Relaxed surfaces of AsLiCa2Y2S4 (C2/m)

Miller indices refer to the conventional cell with roughly a = 13.3 Å, b = 4.0 Å, c = 9.7 Å, beta = 119.8°. A slab's termination, or an adsorbate's site, needn't be the most stable one. Unless it was free, the lattice is the bulk crystal's, which may come from another functional.

A (31-2) slab (4 As, 8 Ca, 4 Li, 16 S and 8 Y atoms), relaxed in r2SCAN+rVV10:
40
Lattice="8.8732 0 0 -0.0302 8.9441 0 0 0 23.9223" pbc="T T F"
As 7.062 5.35 7.46
S 5.226 1.853 7.696
Ca 6.111 8.097 7.677
Ca 8.011 2.652 7.751
S 1.785 3.67 7.754
Y 0.816 6.239 7.846
S 3.447 7.02 7.778
S 0.037 8.923 7.789
Y 4.413 4.424 7.855
Li 2.6 1.198 8.056
Li 1.715 3.622 10.357
Y 8.834 0.001 10.524
Ca 5.264 1.807 10.506
S 4.334 4.513 10.529
Ca 7.104 5.329 10.512
S 0.879 6.319 10.509
Y 3.519 7.177 10.537
As 6.161 8.031 10.534
S 2.592 0.834 10.61
S 8.06 2.66 10.6
S 0.022 0.064 13.313
S 3.398 7.182 13.322
Y 2.654 0.898 13.398
As 5.296 1.811 13.388
Y 7.938 2.665 13.386
S 1.705 3.523 13.413
Ca 4.353 4.513 13.41
S 7.123 5.329 13.393
Ca 6.193 8.035 13.417
Li 0.869 6.22 13.566
Li -0.016 8.645 15.867
S 2.547 0.92 16.133
S 8.01 2.822 16.145
Y 1.768 3.603 16.076
Y 7.044 5.418 16.068
Ca 5.346 1.745 16.246
S 0.799 6.173 16.168
Ca 3.446 7.19 16.171
S 6.231 7.99 16.226
As 4.396 4.492 16.462

A (101) slab (4 As, 8 Ca, 4 Li, 16 S and 8 Y atoms), relaxed in r2SCAN+rVV10:
40
Lattice="4.0026 0 0 0 19.9951 0 0 0 23.8745" pbc="T T F"
S 0 3.821 7.618
S 0 0.033 7.666
Ca 2.001 5.985 7.692
As 0 7.993 7.651
S 0 12.113 7.699
Ca 2.001 10.017 7.76
S 0 15.805 7.78
Y 2.001 1.912 7.859
Y 2.001 13.958 7.912
Li 2.001 18.254 7.939
Y 0 8.025 10.421
Ca 0 4.085 10.53
S 2.001 14.035 10.516
Y 0 15.968 10.519
S 2.001 17.887 10.468
Ca 0 19.916 10.496
As 2.001 1.991 10.569
S 2.001 6.078 10.594
S 2.001 9.964 10.617
Li 0 11.75 10.62
Li 2.001 6.188 13.254
S 0 7.974 13.257
S 0 11.859 13.281
Ca 2.001 13.853 13.344
As 0 15.947 13.305
S 0 0.051 13.407
Y 2.001 1.97 13.356
S 0 3.903 13.359
Ca 2.001 18.017 13.378
Y 2.001 9.913 13.453
Li 0 19.679 15.936
Y 0 3.98 15.962
Y 0 16.026 16.016
S 2.001 2.133 16.095
Ca 0 7.921 16.114
S 2.001 5.825 16.176
As 2.001 9.945 16.223
Ca 0 11.953 16.183
S 2.001 17.905 16.208
S 2.001 14.117 16.257

A (001) slab (4 As, 8 Ca, 4 Li, 16 S and 8 Y atoms), relaxed in r2SCAN+rVV10:
40
Lattice="6.9251 0 0 2.3135 7.6636 0 0 0 32.222" pbc="T T F"
Li 5.206 0.537 8.177
S 7.112 1.96 8.468
S 8.286 5.942 8.46
Y 2.163 3.552 9.375
Y 3.421 7.31 9.454
S 3.463 1.072 9.931
S 4.515 4.881 10.11
Ca 5.739 2.473 10.905
Ca 6.883 6.26 10.912
As 0.003 0.008 11.912
As 1.163 3.822 11.887
Ca 2.375 1.377 12.792
Ca 3.521 5.206 12.793
S 4.684 2.764 13.678
S 5.848 6.6 13.662
Y 5.805 0.339 14.415
Y 6.961 4.17 14.41
S 1.103 1.763 15.3
S 2.253 5.587 15.311
Li 3.479 3.131 16.103
Li 4.642 6.96 16.119
S 4.704 0.665 16.922
S 5.868 4.505 16.911
Y 6.927 2.089 17.807
Y 8.085 5.922 17.812
S 3.437 7.328 18.544
S 2.272 3.491 18.56
Ca 3.432 1.051 19.43
Ca 4.599 4.886 19.429
As 5.804 2.42 20.31
As 6.957 6.27 20.335
Ca 1.237 3.831 21.31
Ca 2.382 7.619 21.317
S 3.606 5.21 22.112
S 2.344 1.356 22.291
Y 4.699 2.781 22.768
Y 5.958 6.54 22.847
S 5.62 0.468 23.754
S 6.76 4.15 23.762
Li 0.601 1.891 24.045

A (201) slab (6 As, 12 Ca, 6 Li, 24 S and 12 Y atoms), relaxed in r2SCAN+rVV10:
60
Lattice="8.0052 0 0 2.0013 14.2669 0 0 0 27.0951" pbc="T T F"
Li 8.004 3.681 8.102
S 1.93 2.253 8.154
S 6.075 2.252 8.154
Y 4.001 0.548 8.637
Y 8.006 0.443 8.731
S 4.03 12.932 8.816
S 7.977 12.931 8.812
Ca 1.995 10.914 9.254
Ca 6.008 10.925 9.261
As 4.002 8.95 9.534
As 8.005 8.924 9.537
Ca 2.023 7.01 9.984
Ca 5.981 7.01 9.984
S 8.005 4.903 10.225
S 4.003 4.936 10.385
Y 2.027 3.082 10.812
Y 5.979 3.081 10.811
S 4.004 1.151 11.152
S 8.006 1.15 11.216
Li 3.994 13.196 11.731
Li 8.005 13.197 11.733
S 1.999 11.439 12.059
S 6.006 11.438 12.067
Y 4.002 9.504 12.257
Y 8.006 9.497 12.257
S 2.001 7.629 12.797
S 6.005 7.63 12.797
Ca 4.003 5.641 13.148
Ca 8.005 5.64 13.125
As 1.99 3.591 13.548
As 6.016 3.591 13.548
Ca 4.002 1.541 13.947
Ca 8.005 1.542 13.97
S 4.002 13.819 14.298
S 8.006 13.82 14.298
Y 6.004 11.945 14.838
Y 2.001 11.952 14.839
S 4 10.011 15.028
S 8.007 10.01 15.036
Li 2.001 8.252 15.362
Li 6.013 8.253 15.364
S 4.002 6.031 15.943
S 8.005 6.032 15.88
Y 2.027 4.101 16.284
Y 5.978 4.101 16.284
S 4.003 2.246 16.71
S 8.005 2.279 16.87
Ca 2.024 0.172 17.111
Ca 5.982 0.172 17.111
As 2.002 12.525 17.558
As 6.005 12.499 17.561
Ca 3.999 10.524 17.834
Ca 8.011 10.535 17.841
S 2.03 8.518 18.283
S 5.976 8.517 18.279
Y 8.005 6.739 18.364
Y 4.004 6.634 18.458
S 1.931 4.93 18.941
S 6.075 4.929 18.941
Li 8.006 3.501 18.993
